Relaxed structures: CdSe/ZnTe on Zn0.5Cd0.5Te(001)

Each layer is strained to the substrate's lattice, and an alloy is one quasirandom cell.

Bulk ZnTe, strained in its (001) plane (ZnTe), relaxed in r2SCAN+rVV10:
{"group": "I-4m2", "cell": {"a": 4.46, "c": 5.833}, "sites": [["Te", "2d", 0, 0.5, 0.75], ["Zn", "2a", 0, 0, 0]]}

A superlattice of the two layers (6 Cd, 6 Se, 6 Te and 6 Zn atoms), relaxed in r2SCAN:
24
Lattice="4.4597 0 0 0 4.4597 0 0 0 34.986" pbc="T T T"
Cd 0 0 0.717
Se 2.23 0 2.184
Cd 2.23 2.23 3.646
Se 0 2.23 5.099
Cd 0 0 6.556
Se 2.23 0 8.011
Cd 2.23 2.23 9.469
Se 0 2.23 10.925
Cd 0 0 12.383
Se 2.23 0 13.841
Cd 2.23 2.23 15.3
Se 0 2.23 16.771
Zn 0 0 17.984
Te 2.23 0 19.423
Zn 2.23 2.23 20.877
Te 0 2.23 22.338
Zn 0 0 23.799
Te 2.23 0 25.256
Zn 2.23 2.23 26.714
Te 0 2.23 28.173
Zn 0 0 29.633
Te 2.23 0 31.088
Zn 2.23 2.23 32.548
Te 0 2.23 33.993
